Relaxed structures: R-3m SnSb2Te4(0001) on Fm-3m ZrO2(111)

3 cells of SnSb2Te4(0001) on 4 of ZrO2(111), with [1-100] along [10-1]; the film is strained by −4.3% and −4.3% in the plane and +4.9% along its normal. The learned potential PET-MAD placed the film on the substrate, for up to three pairs of terminations. DFT then relaxed up to 6 Å on each side of the interface, with the rest of the substrate held and the rest of the film rigid, and the same atoms of each slab alone.

The interface (56 O, 12 Sb, 6 Sn, 24 Te and 28 Zr atoms), relaxed in r2SCAN+rVV10:
126
Lattice="7.1852 0 0 -3.5926 6.2226 0 0 0 64" pbc="T T F"
O 0.003 2.074 7.776
O 3.596 2.074 7.776
O -1.793 5.186 7.776
O 1.799 5.186 7.776
Zr 1.795 3.103 8.57
Zr 5.387 3.103 8.57
Zr -0.002 6.214 8.57
Zr 3.591 6.214 8.57
O 1.798 1.035 9.31
O 5.391 1.035 9.31
O 0.002 4.146 9.31
O 3.595 4.146 9.31
O -1.796 3.109 10.717
O 1.797 3.109 10.717
O -3.592 6.221 10.717
O 0.001 6.221 10.717
Zr 1.792 1.035 11.463
Zr 5.385 1.035 11.463
Zr -0.005 4.146 11.463
Zr 3.588 4.146 11.463
O 0.001 2.072 12.192
O 3.593 2.072 12.192
O -1.796 5.184 12.192
O 1.797 5.184 12.192
O 1.796 1.037 13.662
O 5.389 1.037 13.662
O 0 4.148 13.662
O 3.593 4.148 13.662
Zr 0 2.074 14.395
Zr 3.593 2.074 14.395
Zr -1.796 5.186 14.395
Zr 1.796 5.186 14.395
O 0 0 15.129
O 3.593 0 15.129
O -1.796 3.111 15.129
O 1.796 3.111 15.129
O 0 2.074 16.595
O 3.593 2.074 16.595
O -1.796 5.186 16.595
O 1.796 5.186 16.595
Zr 0 0 17.328
Zr 3.593 0 17.328
Zr -1.796 3.111 17.328
Zr 1.796 3.111 17.328
O 1.796 1.037 18.062
O 5.389 1.037 18.062
O 0 4.148 18.062
O 3.593 4.148 18.062
O 0 0 19.529
O 3.593 0 19.529
O -1.796 3.111 19.529
O 1.796 3.111 19.529
Zr 1.796 1.037 20.262
Zr 5.389 1.037 20.262
Zr 0 4.148 20.262
Zr 3.593 4.148 20.262
O 0 2.074 20.995
O 3.593 2.074 20.995
O -1.796 5.186 20.995
O 1.796 5.186 20.995
O 0.027 4.157 22.436
O 5.35 1.028 22.502
O 1.832 1.067 22.459
O 3.558 4.114 22.493
Zr -0.001 2.08 23.218
Zr 3.58 2.069 23.184
Zr -1.789 5.178 23.215
Zr 1.783 5.177 23.202
O 0.052 0.015 23.884
O -1.744 3.148 23.925
O 1.725 3.111 24.006
O -0.045 6.166 23.986
O 3.632 2.092 25.285
O 1.875 5.258 25.335
O -0.088 1.995 25.404
O -1.882 5.153 25.414
Zr 3.614 0.015 26.116
Zr 1.806 3.125 26.13
Zr 5.337 3.066 26.095
Zr -3.571 6.208 26.058
O 1.843 1.069 26.838
O 0.07 4.174 26.805
O 3.529 4.064 26.927
O 5.255 1.059 26.953
Te 2.625 1.877 29.929
Te -1.015 3.915 29.912
Te 2.641 5.984 29.904
Sb 0.217 1.845 31.64
Sb 3.813 3.931 31.64
Sb 0.218 6.008 31.662
Te 5.008 1.836 33.699
Te 1.406 3.924 33.714
Te -2.167 6.006 33.698
Sn 2.613 1.849 35.665
Sn -0.98 3.923 35.665
Sn 2.613 5.997 35.665
Te 0.218 1.848 37.644
Te 3.811 3.922 37.644
Te 0.218 5.996 37.644
Sb 5.007 1.847 39.7
Sb 1.415 3.922 39.7
Sb -2.178 5.996 39.7
Te 2.612 1.845 41.442
Te -0.981 3.919 41.442
Te 2.612 5.994 41.442
Te 0.22 1.852 44.68
Te 3.812 3.927 44.68
Te 0.22 6.001 44.68
Sb 5.009 1.855 46.424
Sb 1.416 3.929 46.424
Sb -2.176 6.003 46.424
Te 2.613 1.85 48.481
Te -0.979 3.924 48.481
Te 2.613 5.999 48.481
Sn 0.217 1.849 50.459
Sn 3.81 3.923 50.459
Sn 0.217 5.997 50.459
Te 5.006 1.849 52.428
Te 1.414 3.924 52.428
Te -2.179 5.998 52.428
Sb 2.617 1.855 54.487
Sb -0.976 3.929 54.487
Sb 2.617 6.003 54.487
Te 0.219 1.851 56.236
Te 3.812 3.925 56.236
Te 0.22 5.999 56.236

The strained slab of R-3m SnSb2Te4(0001) alone (12 Sb, 6 Sn and 24 Te atoms), relaxed in r2SCAN+rVV10:
42
Lattice="7.1852 0 0 -3.5926 6.2226 0 0 0 40.32" pbc="T T F"
Te 2.609 1.843 7.014
Te -0.983 3.918 7.013
Te 2.608 5.991 7.011
Sb 0.214 1.842 8.743
Sb 3.807 3.918 8.743
Sb 0.216 5.992 8.744
Te 5.003 1.841 10.802
Te 1.411 3.913 10.802
Te -2.181 5.988 10.802
Sn 2.608 1.842 12.763
Sn -0.985 3.916 12.763
Sn 2.608 5.99 12.763
Te 0.213 1.841 14.742
Te 3.806 3.915 14.742
Te 0.213 5.989 14.742
Sb 5.003 1.841 16.799
Sb 1.41 3.915 16.799
Sb -2.182 5.989 16.799
Te 2.607 1.839 18.541
Te -0.986 3.913 18.541
Te 2.607 5.987 18.541
Te 0.215 1.846 21.779
Te 3.808 3.92 21.779
Te 0.215 5.994 21.779
Sb 5.004 1.848 23.522
Sb 1.412 3.922 23.522
Sb -2.181 5.997 23.522
Te 2.609 1.844 25.579
Te -0.984 3.918 25.579
Te 2.609 5.992 25.579
Sn 0.213 1.842 27.558
Sn 3.806 3.916 27.558
Sn 0.213 5.99 27.558
Te 5.002 1.843 29.526
Te 1.409 3.917 29.526
Te -2.184 5.991 29.526
Sb 2.612 1.848 31.586
Sb -0.981 3.922 31.586
Sb 2.612 5.997 31.586
Te 0.215 1.844 33.334
Te 3.808 3.918 33.334
Te 0.215 5.992 33.334
